Relaxed point defects in ZnBe2Se3 (Cc)

Each is one defect in a periodic cell, named by the atoms that it adds and removes. Nearby atoms may have rearranged, and its site needn't be the most stable one. Unless it was free, the lattice is the bulk crystal's, which may come from another functional.

Cu in place of one Be atom (Be15CuSe24Zn8, charge -3), loosely relaxed in r2SCAN:
48
Lattice="-5.3859 5.6615 6.1483 -5.3859 -5.6615 6.1483 7.6477 5.6615 6.1445" pbc="T T T"
Se 0.222 1.014 2.335
Zn -1.203 -0.742 3.246
Cu -1.077 2.847 3.175
Zn -2.118 0.998 4.751
Se -4.206 -2.659 5.373
Se -4.57 0.947 5.406
Se -4.227 4.521 5.5
Se 2.235 4.577 5.468
Se -0.908 3.006 5.595
Se -0.916 -1.211 5.679
Zn -5.298 -4.708 6.122
Be 4.325 4.697 6.126
Be -5.418 -0.902 6.218
Be 1.138 2.783 6.236
Be -2.104 4.677 6.229
Be -5.438 2.775 6.254
Se 4.208 4.657 8.337
Se -5.459 -0.829 8.415
Se -2.043 -2.981 8.504
Se -2.056 1.104 8.482
Se 1.245 2.653 8.497
Se -5.361 2.805 8.505
Se -2.201 4.712 8.48
Se 1.183 6.712 8.579
Zn -3.177 -0.88 9.167
Be -6.422 0.982 9.229
Be -3.198 2.815 9.231
Zn 0.085 4.65 9.239
Be -0.032 0.936 9.253
Be 3.336 2.851 9.256
Be -3.167 6.563 9.265
Be 3.373 6.571 9.3
Be 0.06 8.522 9.26
Se -6.586 0.889 11.507
Se 0.001 0.892 11.508
Se -3.107 2.921 11.496
Se -3.304 6.548 11.543
Se 0.122 8.622 11.52
Se 0.118 4.54 11.663
Zn -4.301 0.954 12.309
Be -1.033 2.735 12.293
Zn -0.999 6.601 12.313
Be -7.458 2.742 12.387
Be -4.254 4.626 12.387
Se -1.027 2.664 14.491
Se -4.344 4.723 14.636
Se -0.916 6.714 14.74
Zn -2.033 4.637 15.372

Cu in place of one Be atom (Be15CuSe24Zn8, charge -2, atomic moments summing to 0.5 μB), relaxed in r2SCAN:
48
Lattice="-5.3859 5.6615 6.1483 -5.3859 -5.6615 6.1483 7.6477 5.6615 6.1445" pbc="T T T"
Se 0.146 0.969 2.385
Zn -1.051 -0.98 3.117
Cu -1.153 2.76 3.249
Zn -2.052 1.048 5.123
Se -4.511 0.914 5.336
Se -4.221 -2.69 5.395
Se -4.224 4.535 5.483
Se 2.288 4.6 5.501
Se -0.958 -1.145 5.552
Se -0.861 3.093 5.611
Zn -5.341 -4.728 6.152
Be -5.412 -0.928 6.22
Be -5.397 2.757 6.183
Be -2.12 4.729 6.245
Be 4.381 4.723 6.173
Be 1.185 2.817 6.26
Se -5.473 -0.901 8.423
Se -2.04 1.093 8.45
Se -5.306 2.679 8.432
Se 4.28 4.716 8.424
Se -2.069 -2.961 8.475
Se 1.268 2.673 8.504
Se -2.226 4.726 8.486
Se 1.127 6.705 8.556
Zn -3.185 -0.87 9.192
Be -6.437 0.916 9.217
Be -0.013 0.942 9.238
Be -3.169 2.802 9.217
Be 3.246 6.595 9.235
Be 3.357 2.866 9.283
Zn 0.06 4.637 9.255
Be -3.198 6.578 9.266
Se -6.586 0.925 11.493
Se -0.009 0.908 11.499
Se -3.12 2.947 11.483
Se -3.296 6.583 11.535
Se 0.143 8.629 11.514
Se 0.116 4.55 11.677
Zn -4.295 0.967 12.282
Be -1.04 2.745 12.307
Be -4.264 4.684 12.342
Zn -0.989 6.617 12.308
Be -7.498 2.773 12.36
Se -1.053 2.65 14.51
Se -4.379 4.726 14.594
Se -0.926 6.719 14.735
Zn -2.065 4.645 15.347
Be -5.351 2.868 15.395

Cu in place of one Be atom (Be15CuSe24Zn8, atomic moments summing to 0.8 μB), relaxed in r2SCAN:
48
Lattice="-5.3859 5.6615 6.1483 -5.3859 -5.6615 6.1483 7.6477 5.6615 6.1445" pbc="T T T"
Se 0.107 0.947 2.409
Zn -1.068 -1.028 3.056
Se -4.404 0.929 5.305
Se -4.234 -2.688 5.366
Se -1.001 -1.094 5.477
Se -0.905 2.969 5.462
Se -4.233 4.568 5.46
Se 2.276 4.577 5.484
Zn -5.367 -4.7 6.131
Zn -2.112 0.961 6.121
Be -5.375 2.779 6.139
Be -2.117 4.728 6.148
Be 4.389 4.714 6.148
Be 1.187 2.774 6.201
Se -2.053 -2.977 8.427
Se -5.455 -0.814 8.396
Se -5.288 2.688 8.393
Se -2.201 4.722 8.402
Se 4.292 4.72 8.398
Se -2.046 1.082 8.548
Se 1.247 2.677 8.454
Se 1.175 6.731 8.545
Cu -6.471 -2.795 9.242
Zn -3.187 -0.97 9.214
Be 0.066 0.933 9.216
Be -6.451 0.978 9.219
Be -3.192 2.877 9.206
Be 3.344 2.87 9.245
Zn 0.087 4.669 9.213
Be -3.188 6.574 9.233
Be 3.294 6.588 9.187
Se -6.544 0.934 11.474
Se -0.016 0.919 11.476
Se -3.138 2.97 11.457
Se -3.268 6.578 11.49
Se 0.161 8.63 11.488
Se 0.133 4.567 11.63
Be -1.041 2.772 12.243
Zn -4.25 0.966 12.273
Be -7.514 2.776 12.319
Be -4.272 4.721 12.294
Be 2.249 4.732 12.297
Zn -0.971 6.629 12.284
Se -1.018 2.669 14.465
Se -4.364 4.725 14.546
Se -0.923 6.742 14.703
Zn -2.057 4.681 15.324
Be -5.331 2.871 15.377

N in place of one Se atom (Be16NSe23Zn8, charge +1), relaxed in r2SCAN:
48
Lattice="-5.3859 5.6615 6.1483 -5.3859 -5.6615 6.1483 7.6477 5.6615 6.1445" pbc="T T T"
Se 0.083 1.161 2.501
Zn -1.036 -0.919 3.053
Be -0.782 3.095 3.549
N -0.458 3.481 5.234
Se -4.284 -2.673 5.319
Se -4.438 0.921 5.313
Se 1.371 4.434 5.312
Se -0.973 -1.125 5.476
Se -4.068 4.515 5.488
Be -1.671 4.528 5.941
Be 0.698 2.545 6.124
Zn -5.225 -4.735 6.206
Be -2.191 -2.881 6.157
Be -5.305 2.81 6.165
Be 4.89 4.75 6.318
Zn -2.36 0.558 6.354
Se -5.535 -0.868 8.343
Se -2.148 4.681 8.311
Se -2.043 -2.981 8.432
Se 1.145 2.634 8.38
Se -5.271 2.746 8.417
Se 4.262 4.731 8.376
Se -2.048 1.046 8.643
Se 1.221 6.733 8.562
Zn -3.27 -1.017 9.13
Be -6.465 1.018 9.186
Be 3.278 2.841 9.181
Be -3.157 2.912 9.235
Zn 0.081 4.66 9.21
Be -3.182 6.531 9.198
Be 3.362 6.663 9.192
Be 0.105 0.886 9.259
Se -6.632 0.993 11.426
Se 0.051 0.931 11.52
Se -3.05 2.92 11.519
Se -3.362 6.55 11.467
Se 0.174 8.616 11.488
Se 0.068 4.609 11.623
Zn -4.409 1.098 12.312
Be -4.222 4.668 12.318
Be 2.164 4.704 12.261
Zn -1.077 6.663 12.31
Be -0.928 2.79 12.424
Se -4.329 4.707 14.563
Se -0.775 2.707 14.693
Se -0.951 6.747 14.7
Be -5.305 2.873 15.36
Zn -2.035 4.656 15.375

Ag in place of one Zn atom (AgBe16Se24Zn7, charge -1), loosely relaxed in r2SCAN:
48
Lattice="-5.3859 5.6615 6.1483 -5.3859 -5.6615 6.1483 7.6477 5.6615 6.1445" pbc="T T T"
Se 0.095 1.097 2.511
Zn -1.038 -0.938 3.067
Be -1.046 2.857 3.111
Se -4.152 -2.573 5.304
Se -4.422 0.916 5.311
Se -0.945 2.961 5.377
Se -0.971 -1.067 5.497
Se -4.18 4.452 5.455
Se 2.238 4.568 5.48
Be -5.369 -0.952 6.138
Zn -2.135 0.975 6.113
Be -5.355 2.766 6.147
Be 4.363 4.737 6.125
Be 1.145 2.768 6.181
Be -2.131 4.688 6.158
Se -2.038 -2.97 8.425
Se -5.486 -0.936 8.406
Se -5.31 2.695 8.424
Se 1.222 2.691 8.438
Se -2.221 4.732 8.415
Se 4.312 4.738 8.376
Se -2.086 1.086 8.527
Se 1.2 6.741 8.547
Zn -3.192 -0.975 9.207
Be -6.454 0.937 9.236
Be 0.027 0.939 9.226
Be -3.205 2.881 9.23
Be 3.355 2.899 9.245
Zn 0.074 4.684 9.219
Be 3.327 6.6 9.205
Be -3.202 6.606 9.262
Se -0.159 0.916 11.418
Se -6.55 0.922 11.489
Se -3.121 2.977 11.495
Se -3.256 6.583 11.513
Se 0.167 8.641 11.493
Se 0.143 4.567 11.637
Ag 2.284 0.972 12.211
Zn -4.258 0.973 12.273
Be -7.507 2.807 12.299
Be -1.003 2.753 12.284
Be -4.257 4.726 12.316
Zn -0.958 6.637 12.288
Se -0.894 2.679 14.545
Se -4.343 4.731 14.565
Se -0.919 6.74 14.706
Be -5.317 2.877 15.385
Zn -2.035 4.667 15.371

Ag in place of one Zn atom (AgBe16Se24Zn7, charge +1), loosely relaxed in r2SCAN:
48
Lattice="-5.3859 5.6615 6.1483 -5.3859 -5.6615 6.1483 7.6477 5.6615 6.1445" pbc="T T T"
Se 0.073 1.082 2.509
Zn -1.061 -0.984 3.061
Se -4.169 -2.605 5.338
Se -4.42 0.918 5.332
Se -0.952 2.938 5.363
Se -0.972 -1.044 5.497
Se -4.197 4.482 5.488
Se 2.229 4.579 5.488
Be -5.363 -0.946 6.14
Zn -2.135 0.978 6.145
Be -5.364 2.764 6.149
Be -2.095 4.698 6.117
Be 4.36 4.703 6.133
Be 1.145 2.775 6.165
Se -2.03 -2.957 8.405
Se -5.48 -0.938 8.406
Se -5.299 2.693 8.425
Se 1.222 2.691 8.432
Se -2.213 4.719 8.389
Se 4.295 4.727 8.399
Se -2.056 1.077 8.585
Se 1.201 6.741 8.563
Be -6.455 -2.776 9.233
Zn -3.184 -0.983 9.215
Be -6.43 0.934 9.217
Be 0.095 0.936 9.211
Be -3.19 2.884 9.237
Be 3.342 2.872 9.233
Zn 0.084 4.687 9.215
Be -3.145 6.601 9.177
Be 3.335 6.598 9.218
Se -6.553 0.93 11.469
Se -0.186 0.926 11.474
Se -3.129 2.974 11.497
Se -3.281 6.593 11.469
Se 0.156 8.633 11.495
Se 0.138 4.571 11.636
Zn -4.262 0.979 12.287
Ag 2.237 0.964 12.263
Be -7.487 2.809 12.279
Be -1.025 2.799 12.303
Be -4.239 4.732 12.285
Zn -0.96 6.627 12.272
Se -0.914 2.693 14.573
Se -4.342 4.729 14.559
Se -0.924 6.739 14.704
Be -5.311 2.873 15.382
Zn -2.039 4.695 15.366

Ag in place of one Zn atom (AgBe16Se24Zn7, atomic moments summing to 0.7 μB), loosely relaxed in r2SCAN:
48
Lattice="-5.3859 5.6615 6.1483 -5.3859 -5.6615 6.1483 7.6477 5.6615 6.1445" pbc="T T T"
Se 0.091 1.081 2.504
Zn -1.054 -0.982 3.067
Se -4.154 -2.587 5.339
Se -4.423 0.913 5.328
Se -0.943 2.94 5.358
Se -0.964 -1.058 5.494
Se -4.181 4.459 5.481
Se 2.235 4.564 5.487
Be -5.372 -0.947 6.149
Zn -2.136 0.972 6.13
Be -2.106 4.686 6.142
Be 4.356 4.711 6.135
Be -5.363 2.758 6.154
Be 1.146 2.764 6.173
Se -2.022 -2.961 8.417
Se -5.475 -0.932 8.41
Se -5.298 2.686 8.427
Se 1.227 2.68 8.436
Se -2.205 4.72 8.405
Se 4.306 4.731 8.393
Se -2.064 1.081 8.554
Se 1.205 6.741 8.56
Be -6.445 -2.781 9.235
Zn -3.179 -0.977 9.218
Be -6.448 0.935 9.231
Be 0.06 0.936 9.232
Be -3.191 2.878 9.238
Be 3.345 2.884 9.247
Zn 0.091 4.682 9.22
Be -3.154 6.601 9.211
Be 3.329 6.595 9.222
Se -6.547 0.919 11.479
Se -0.168 0.919 11.468
Se -3.124 2.977 11.499
Se -3.264 6.586 11.482
Se 0.164 8.632 11.497
Se 0.144 4.567 11.636
Ag 2.271 0.962 12.234
Zn -4.254 0.971 12.284
Be -7.486 2.802 12.294
Be -1.018 2.78 12.298
Be -4.244 4.73 12.304
Zn -0.96 6.629 12.281
Se -0.903 2.681 14.564
Se -4.34 4.736 14.565
Se -0.926 6.742 14.709
Be -5.305 2.877 15.388
Zn -2.04 4.683 15.372

Ag in place of one Zn atom (AgBe16Se24Zn7, charge -3), loosely relaxed in r2SCAN:
48
Lattice="-5.3859 5.6615 6.1483 -5.3859 -5.6615 6.1483 7.6477 5.6615 6.1445" pbc="T T T"
Se 0.144 1.141 2.471
Zn -1.414 -0.422 3.425
Se -4.142 -2.53 5.296
Se -4.662 0.937 5.432
Zn -2.171 0.867 5.409
Se -0.915 2.987 5.388
Se 2.186 4.576 5.422
Se -4.195 4.401 5.499
Se -0.84 -1.255 5.678
Be 4.292 4.713 6.063
Be 1.14 2.766 6.179
Be -2.142 4.654 6.191
Be -5.456 2.784 6.281
Se 4.211 4.641 8.264
Se -5.496 -0.879 8.412
Se -2.104 1.093 8.366
Se 1.194 2.672 8.437
Se -2.247 4.708 8.443
Se -2.08 -2.982 8.472
Se -5.4 2.81 8.524
Se 1.162 6.747 8.557
Zn -3.181 -0.902 9.14
Be -0.056 0.933 9.182
Be -6.468 1.001 9.231
Be -3.25 2.812 9.196
Be 3.324 2.874 9.229
Zn 0.069 4.722 9.189
Be 0.039 8.487 9.22
Be -6.363 -2.746 9.258
Be -3.207 6.585 9.287
Be 4.156 6.453 9.616
Se -0.156 0.879 11.396
Se -6.619 0.881 11.491
Se -3.093 2.9 11.496
Se -3.27 6.543 11.545
Se 0.095 8.627 11.491
Se 0.097 4.516 11.63
Ag 2.312 0.976 12.167
Zn -4.339 0.961 12.338
Be -1.008 2.694 12.289
Be 2.217 4.712 12.312
Zn -0.969 6.604 12.311
Be -7.509 2.748 12.353
Be -4.178 4.625 12.39
Se -0.822 2.645 14.561
Se -4.313 4.708 14.622
Se -0.959 6.688 14.738
Zn -2.015 4.574 15.419

Sb in place of one Se atom (Be16SbSe23Zn8, charge +1), relaxed in r2SCAN:
48
Lattice="-5.3859 5.6615 6.1483 -5.3859 -5.6615 6.1483 7.6477 5.6615 6.1445" pbc="T T T"
Se 0.081 1.095 2.367
Zn -1.039 -0.942 3.063
Se -4.28 0.996 5.301
Sb -0.933 3.215 5.256
Se -4.227 -2.65 5.36
Se 1.608 4.345 5.417
Se -0.968 -1.086 5.477
Se -4.255 4.594 5.461
Zn -5.335 -4.67 6.114
Be -2.148 -2.799 6.185
Zn -1.938 0.958 6.229
Be -5.323 2.783 6.159
Be -2.198 4.953 6.246
Be 4.759 4.707 6.3
Be 1.337 2.459 6.441
Se -5.496 -0.851 8.266
Se -5.303 2.715 8.406
Se 4.269 4.717 8.4
Se -2.042 -2.967 8.451
Se -2.255 4.768 8.455
Se -2.07 1.042 8.636
Se 1.222 2.626 8.57
Se 1.215 6.736 8.578
Be -6.436 -2.73 9.016
Zn -3.266 -1.015 9.149
Be -6.465 0.975 9.207
Be -3.209 2.876 9.233
Zn 0.05 4.696 9.176
Be 3.352 6.639 9.202
Be 0.049 0.85 9.268
Be 3.353 2.849 9.283
Be -3.217 6.618 9.251
Se -0.032 0.891 11.498
Se -6.614 1.064 11.472
Se -3.1 2.89 11.487
Se -3.254 6.456 11.507
Se 0.16 8.594 11.497
Se 0.149 4.576 11.583
Be 2.286 4.798 12.207
Zn -4.364 0.997 12.331
Be -0.994 2.783 12.284
Be -4.253 4.614 12.316
Zn -0.962 6.583 12.304
Se -0.913 2.706 14.504
Se -4.343 4.693 14.558
Se -0.93 6.743 14.706
Zn -2.04 4.678 15.338
Be -5.32 2.868 15.377

Sb in place of one Se atom (Be16SbSe23Zn8, charge +3), loosely relaxed in r2SCAN:
48
Lattice="-5.3859 5.6615 6.1483 -5.3859 -5.6615 6.1483 7.6477 5.6615 6.1445" pbc="T T T"
Se 0.073 1.046 2.399
Zn -1.075 -1.014 3.032
Se -4.435 0.904 5.332
Se -4.24 -2.696 5.375
Sb -1.108 3.033 5.388
Se -0.95 -1.12 5.45
Se -4.19 4.513 5.458
Se 2.222 4.609 5.467
Zn -2.149 0.775 6.109
Be -2.124 -2.822 6.176
Be -5.356 2.752 6.187
Be 4.44 4.713 6.173
Be -2.141 5.071 6.253
Be 1.524 2.762 6.352
Se -2.023 -2.926 8.419
Se -5.285 2.682 8.413
Se 4.283 4.736 8.402
Se -5.503 -0.92 8.469
Se -2.024 1.127 8.528
Se 1.21 2.728 8.495
Se -2.217 4.785 8.452
Se 1.205 6.768 8.573
Be -6.494 -2.841 8.813
Zn -3.163 -0.955 9.17
Be 0.089 0.923 9.194
Be -6.479 0.984 9.231
Be -3.189 2.902 9.213
Zn 0.081 4.758 9.236
Be 3.315 6.578 9.211
Be -3.181 6.689 9.229
Be 3.368 2.898 9.261
Se -0.036 0.905 11.47
Se -6.523 1.064 11.471
Se -3.09 2.97 11.481
Se -3.298 6.604 11.489
Se 0.166 8.652 11.491
Se 0.121 4.601 11.654
Zn 2.285 0.949 12.226
Be -0.993 2.788 12.233
Zn -4.249 1.018 12.323
Be -4.234 4.704 12.313
Be 2.244 4.69 12.263
Zn -0.944 6.667 12.305
Se -0.954 2.689 14.54
Se -4.343 4.738 14.545
Se -0.944 6.766 14.714
Zn -2.06 4.719 15.32
Be -5.301 2.902 15.383

Sb in place of one Se atom (Be16SbSe23Zn8, charge +2, atomic moments summing to 0.6 μB), relaxed in r2SCAN:
48
Lattice="-5.3859 5.6615 6.1483 -5.3859 -5.6615 6.1483 7.6477 5.6615 6.1445" pbc="T T T"
Se 0.069 1.094 2.424
Zn -1.065 -0.975 3.067
Se -4.299 0.992 5.315
Sb -0.89 3.191 5.299
Se -4.23 -2.642 5.369
Se 1.609 4.335 5.426
Se -0.956 -1.096 5.474
Se -4.296 4.622 5.475
Be -2.15 -2.795 6.194
Zn -1.995 0.89 6.233
Be -5.334 2.786 6.171
Be -2.253 5.016 6.177
Be 4.783 4.709 6.316
Be 1.408 2.428 6.435
Se -5.502 -0.844 8.311
Se -2.034 -2.969 8.449
Se -5.292 2.712 8.409
Se -2.224 4.734 8.4
Se 4.259 4.721 8.405
Se -2.062 1.039 8.63
Se 1.22 2.623 8.563
Se 1.217 6.737 8.58
Be -6.464 -2.734 8.879
Zn -3.249 -1.022 9.156
Be -6.477 1.001 9.215
Be -3.198 2.869 9.222
Zn 0.066 4.699 9.183
Be -3.187 6.612 9.228
Be 3.344 6.628 9.213
Be 0.058 0.853 9.265
Be 3.353 2.849 9.279
Se -0.042 0.901 11.513
Se -6.601 1.078 11.467
Se -3.1 2.891 11.481
Se -3.219 6.428 11.484
Se 0.164 8.6 11.5
Se 0.154 4.569 11.591
Be 2.276 4.786 12.217
Zn -4.353 1.003 12.337
Zn 2.28 1.034 12.264
Be -1.003 2.794 12.272
Be -4.242 4.614 12.319
Zn -0.94 6.586 12.305
Se -0.932 2.718 14.529
Se -4.349 4.696 14.561
Se -0.931 6.751 14.704
Zn -2.062 4.716 15.346
Be -5.312 2.87 15.384

Sn in place of one Se atom (Be16Se23SnZn8, charge -2), loosely relaxed in r2SCAN:
48
Lattice="-5.3859 5.6615 6.1483 -5.3859 -5.6615 6.1483 7.6477 5.6615 6.1445" pbc="T T T"
Sn 0.123 1.183 2.474
Zn -1.033 -0.909 3.002
Se -4.206 -2.685 5.287
Se -4.424 0.916 5.305
Se -0.999 3.016 5.406
Se -4.234 4.565 5.444
Se 2.253 4.561 5.446
Se -1.002 -1.13 5.508
Be -5.367 -0.978 6.149
Zn -2.107 0.956 6.065
Be 1.127 2.768 6.148
Be 4.375 4.722 6.126
Zn -5.411 -4.691 6.22
Be -5.344 2.79 6.166
Be -2.151 4.722 6.206
Se -5.503 -0.885 8.403
Se -5.305 2.669 8.42
Se 1.212 2.658 8.41
Se -2.168 4.718 8.441
Se 4.251 4.711 8.357
Se -1.954 -2.988 8.46
Se -2.1 1.066 8.513
Se 1.204 6.736 8.555
Zn -3.207 -1.033 9.164
Be 0.001 0.928 9.201
Be -6.421 0.96 9.231
Be -3.208 2.879 9.205
Be 3.332 2.897 9.211
Zn 0.103 4.659 9.205
Be 3.329 6.588 9.192
Be -6.522 -2.696 9.275
Be -3.089 6.585 9.288
Se -0.069 0.915 11.413
Se -6.544 0.926 11.505
Se -3.108 2.957 11.476
Se -3.226 6.575 11.544
Se 0.181 8.621 11.499
Se 0.153 4.565 11.632
Zn -4.245 0.959 12.279
Be -7.512 2.782 12.347
Be -0.991 2.757 12.291
Be -4.273 4.712 12.291
Zn -0.955 6.623 12.341
Se -0.956 2.713 14.54
Se -4.343 4.751 14.543
Se -0.901 6.745 14.742
Zn -2.057 4.686 15.347
Be -5.278 2.899 15.378

Sn in place of one Se atom (Be16Se23SnZn8, charge +2), relaxed in r2SCAN:
48
Lattice="-5.3859 5.6615 6.1483 -5.3859 -5.6615 6.1483 7.6477 5.6615 6.1445" pbc="T T T"
Sn -0.06 1.208 2.605
Zn -1.04 -1.117 2.986
Se -4.426 0.905 5.318
Se 2.015 0.918 5.28
Se -4.264 -2.705 5.416
Se -0.991 2.98 5.373
Se -1.015 -1.089 5.453
Se -4.242 4.531 5.489
Se 2.251 4.586 5.499
Zn -2.151 0.947 6.14
Be 1.122 2.825 6.163
Be 4.359 4.674 6.176
Be -2.135 4.766 6.157
Se -2.042 -2.949 8.414
Se -5.459 -0.761 8.396
Se -5.259 2.64 8.398
Se 1.211 2.671 8.414
Se -2.2 4.702 8.404
Se 4.28 4.701 8.42
Se -2.039 1.063 8.55
Se 1.213 6.743 8.551
Be 0.064 0.919 9.198
Be -6.474 1.01 9.23
Be 3.301 2.858 9.226
Zn 0.141 4.678 9.213
Be 3.335 6.573 9.236
Be -6.487 -2.383 9.306
Zn -3.192 -0.948 9.25
Be -3.177 2.832 9.258
Be -2.622 6.549 9.394
Se -6.563 0.935 11.472
Se -0.069 0.902 11.49
Se -3.096 2.951 11.496
Se 0.147 8.62 11.495
Se 0.112 4.586 11.629
Zn 2.246 0.896 11.874
Zn -4.269 0.977 12.282
Be -7.516 2.76 12.292
Be -0.994 2.794 12.304
Be -4.292 4.654 12.28
Be 2.215 4.747 12.31
Zn -0.978 6.639 12.302
Be 2.247 8.395 12.303
Se -4.338 4.712 14.535
Se -0.851 2.649 14.569
Se -0.957 6.739 14.714
Zn -2.036 4.66 15.335
Be -5.255 2.878 15.398

Sn in place of one Se atom (Be16Se23SnZn8, charge +4), loosely relaxed in r2SCAN:
48
Lattice="-5.3859 5.6615 6.1483 -5.3859 -5.6615 6.1483 7.6477 5.6615 6.1445" pbc="T T T"
Sn 1.087 0.995 2.613
Zn -1.382 -1.41 3.187
Se -4.487 0.921 5.332
Se -1 2.948 5.325
Se -4.268 -2.68 5.363
Se -1.009 -1.032 5.481
Se -4.267 4.567 5.506
Se 2.233 4.609 5.482
Zn -2.221 0.986 6.115
Be 1.122 2.85 6.117
Be 4.334 4.734 6.142
Be -2.132 4.762 6.087
Se -2.148 -2.948 8.393
Se -5.534 -0.935 8.376
Se 1.183 2.633 8.359
Se -5.3 2.67 8.398
Se -2.28 4.742 8.389
Se 4.192 4.759 8.382
Se -2.098 1.098 8.521
Se 1.107 6.751 8.558
Be -6.49 0.939 9.202
Be -0.006 0.93 9.202
Be 3.264 2.867 9.191
Zn 0.218 4.606 9.223
Zn -3.272 -0.86 9.26
Be -3.235 2.818 9.294
Be 3.253 6.606 9.272
Be -6.789 -2.37 9.366
Be -1.733 6.522 9.647
Se -6.57 0.937 11.441
Se -3.312 6.591 11.363
Se -0.093 0.933 11.468
Se -3.13 2.941 11.503
Se 0.126 8.67 11.495
Se 0.074 4.576 11.614
Zn 2.21 0.951 11.885
Be -7.521 2.773 12.222
Zn -4.303 0.972 12.274
Be -1.046 2.785 12.296
Be -4.269 4.65 12.276
Be 2.193 4.731 12.279
Zn -0.896 6.663 12.336
Be 2.229 8.429 12.299
Se -4.386 4.749 14.519
Se -0.962 2.654 14.554
Se -0.983 6.738 14.705
Zn -2.103 4.673 15.341
Be -5.226 2.942 15.432

Sn in place of one Se atom (Be16Se23SnZn8, charge -1, atomic moments summing to 0.6 μB), relaxed in r2SCAN:
48
Lattice="-5.3859 5.6615 6.1483 -5.3859 -5.6615 6.1483 7.6477 5.6615 6.1445" pbc="T T T"
Sn 0.157 1.181 2.503
Zn -1.03 -0.972 2.892
Se -4.41 0.908 5.307
Se -4.248 -2.722 5.38
Se -1 -1.097 5.427
Se -0.995 2.997 5.355
Se -4.246 4.563 5.486
Se 2.243 4.556 5.463
Zn -2.106 0.957 6.082
Be -5.387 -0.954 6.164
Be -5.359 2.762 6.162
Be 1.125 2.763 6.15
Be -2.133 4.728 6.192
Be 4.35 4.701 6.154
Se -1.941 -2.959 8.438
Se -5.493 -0.852 8.407
Se -5.278 2.652 8.408
Se 1.224 2.664 8.419
Se -2.162 4.714 8.428
Se 4.24 4.697 8.395
Se -2.085 1.059 8.517
Se 1.219 6.734 8.554
Be -6.52 -2.636 9.205
Zn -3.197 -1.019 9.182
Be 0.016 0.935 9.19
Be -6.428 0.974 9.245
Be -3.183 2.875 9.214
Zn 0.107 4.663 9.2
Be 3.334 6.596 9.206
Be 3.32 2.865 9.256
Be -3.034 6.591 9.306
Se -0.109 0.912 11.425
Se -6.531 0.929 11.501
Se -3.113 2.969 11.48
Se -3.219 6.575 11.549
Se 0.174 8.633 11.504
Se 0.146 4.566 11.63
Zn 2.144 0.899 12.286
Zn -4.233 0.963 12.284
Be -7.495 2.788 12.326
Be -1.013 2.782 12.301
Be -4.281 4.718 12.284
Zn -0.943 6.626 12.344
Se -4.349 4.749 14.544
Se -0.961 2.731 14.551
Se -0.902 6.747 14.75
Be -5.266 2.893 15.382
Zn -2.07 4.703 15.368

Sn in place of one Se atom (Be16Se23SnZn8, charge +1, atomic moments summing to 0.6 μB), relaxed in r2SCAN:
48
Lattice="-5.3859 5.6615 6.1483 -5.3859 -5.6615 6.1483 7.6477 5.6615 6.1445" pbc="T T T"
Sn -0.192 1.176 2.426
Zn -1.067 -1.114 3.021
Se -4.246 -2.692 5.348
Se -4.411 0.904 5.316
Se 2.043 0.926 5.321
Se -0.991 3.028 5.428
Se -1.011 -1.105 5.477
Se -4.227 4.523 5.451
Se 2.26 4.589 5.492
Zn -2.119 0.962 6.116
Be -5.379 2.745 6.151
Be 1.121 2.827 6.169
Be 4.377 4.701 6.157
Be -2.144 4.769 6.174
Se -2.043 -2.953 8.42
Se -5.47 -0.8 8.402
Se -5.267 2.644 8.4
Se 1.212 2.675 8.413
Se -2.231 4.735 8.424
Se 4.263 4.696 8.398
Se -2.047 1.069 8.544
Se 1.204 6.741 8.549
Zn -3.198 -0.951 9.239
Be 0.063 0.921 9.196
Be -6.462 0.994 9.223
Be 3.309 2.859 9.222
Zn 0.117 4.674 9.21
Be 3.333 6.572 9.226
Be -3.187 2.842 9.253
Be -6.446 -2.459 9.372
Be -2.698 6.579 9.413
Se -6.561 0.943 11.476
Se -0.035 0.904 11.455
Se -3.091 2.952 11.497
Se 0.155 8.622 11.492
Se 0.122 4.579 11.628
Zn 2.291 0.902 12.09
Zn -4.269 0.975 12.278
Be -7.528 2.773 12.289
Be -0.977 2.768 12.293
Be -4.287 4.665 12.285
Be 2.239 4.725 12.299
Zn -0.985 6.635 12.292
Se -4.329 4.713 14.535
Se -0.851 2.646 14.561
Se -0.942 6.736 14.701
Zn -2.026 4.662 15.332
Be -5.269 2.883 15.391

Sn in place of one Se atom (Be16Se23SnZn8, charge +3, atomic moments summing to 0.6 μB), relaxed in r2SCAN:
48
Lattice="-5.3859 5.6615 6.1483 -5.3859 -5.6615 6.1483 7.6477 5.6615 6.1445" pbc="T T T"
Sn 0.135 1.086 2.917
Zn -1.206 -1.292 3.108
Se 2.022 0.925 5.241
Se -4.443 0.915 5.315
Se -0.988 2.945 5.339
Se -4.25 -2.679 5.377
Se -1.007 -1.079 5.493
Se -4.258 4.549 5.504
Se 2.255 4.593 5.489
Be 4.367 4.704 6.144
Be -2.154 4.796 6.132
Zn -2.193 0.951 6.155
Be 1.143 2.839 6.158
Se -2.035 -2.935 8.392
Se -5.468 -0.855 8.379
Se -5.262 2.645 8.394
Se 1.215 2.67 8.393
Se -2.208 4.695 8.378
Se 4.261 4.736 8.393
Se -2.049 1.075 8.548
Se 1.198 6.752 8.538
Zn -3.189 -0.939 9.25
Be 0.06 0.927 9.191
Be -6.465 0.965 9.206
Be 3.305 2.862 9.21
Zn 0.154 4.672 9.193
Be 3.305 6.594 9.24
Be -6.656 -2.349 9.321
Be -3.182 2.834 9.267
Be -2.463 6.551 9.395
Se -6.545 0.928 11.447
Se -0.058 0.919 11.474
Se -3.102 2.957 11.493
Se 0.147 8.65 11.479
Se 0.105 4.58 11.607
Zn 2.256 0.943 11.86
Zn -4.262 0.979 12.277
Be -7.528 2.732 12.275
Be -1.002 2.794 12.282
Be -4.266 4.653 12.292
Be 2.207 4.739 12.28
Zn -0.894 6.653 12.304
Be 2.234 8.408 12.294
Se -4.332 4.728 14.529
Se -0.884 2.654 14.555
Se -0.952 6.734 14.698
Zn -2.054 4.672 15.348
Be -5.253 2.896 15.384
